Relaxed structures from a DFT study of the aqueous cleavage of the Ge-Si bond of GeH2(SiH3)-SiH3 (a cluster model of SiGe) by HF with acetic acid; 3 further explicit waters, its parts already together

They can include metastable forms and fragments. Learned potentials proposed many of the starting structures.

The reactants' complex (2 C, 1 F, 1 Ge, 19 H, 5 O and 2 Si atoms, singlet), relaxed in B3LYP-D4 in a continuum of water:
30
pbc="F F F"
Si -3.3 0.472 -1.684
Ge -1.943 -0.826 -0.203
Si -1.806 0.19 1.955
F 0.288 1.115 -2.886
C 1.155 -2.88 1.725
C 1.649 -1.652 1.017
O 2.059 -1.875 -0.215
O 1.639 -0.536 1.537
O 2.667 0.197 -1.683
O 0.055 2.647 -1.025
O 2.151 1.887 0.453
H -2.852 1.89 -1.689
H -4.717 0.436 -1.235
H -3.232 -0.049 -3.074
H -0.539 -1.004 -0.809
H -2.568 -2.233 -0.063
H -1.004 1.439 1.887
H -3.174 0.544 2.419
H -1.199 -0.723 2.956
H 0.146 1.755 -2.106
H 1.767 -3.755 1.468
H 1.137 -2.718 2.809
H 0.126 -3.074 1.376
H 2.297 -1.027 -0.728
H 1.883 0.399 -2.232
H 2.701 0.941 -1.044
H 0.788 2.418 -0.39
H -0.774 2.531 -0.534
H 2.612 2.464 1.081
H 1.989 1.028 0.918

The products' complex (2 C, 1 F, 1 Ge, 19 H, 5 O and 2 Si atoms, singlet), relaxed in B3LYP-D4 in a continuum of water:
30
pbc="F F F"
Si -1.234 -0.74 2.669
Ge -0.157 -1.705 0.77
Si 2.991 -0.524 -1.932
F -1.702 -2.363 -0.132
C -1.014 1.238 -2.329
C -0.727 1.725 -0.936
O -1.601 1.429 0.009
O 0.277 2.374 -0.647
O -3.38 -0.347 -0.687
O 1.813 -0.883 1.902
O 1.786 1.806 1.608
H -2.691 -0.61 2.42
H -0.659 0.588 2.981
H -1.025 -1.641 3.833
H 0.545 -3.06 0.922
H 0.352 -0.848 -0.387
H 4.2 -0.404 -2.785
H 2.968 0.59 -0.955
H 1.781 -0.466 -2.785
H 2.618 -1.239 1.495
H -2.019 1.556 -2.642
H -0.998 0.137 -2.331
H -0.258 1.617 -3.026
H -2.333 0.799 -0.301
H -2.854 -1.162 -0.507
H -4.117 -0.374 -0.058
H 1.86 0.103 1.777
H 1.19 2.051 0.863
H 3.03 -1.818 -1.208
H 1.361 2.171 2.398
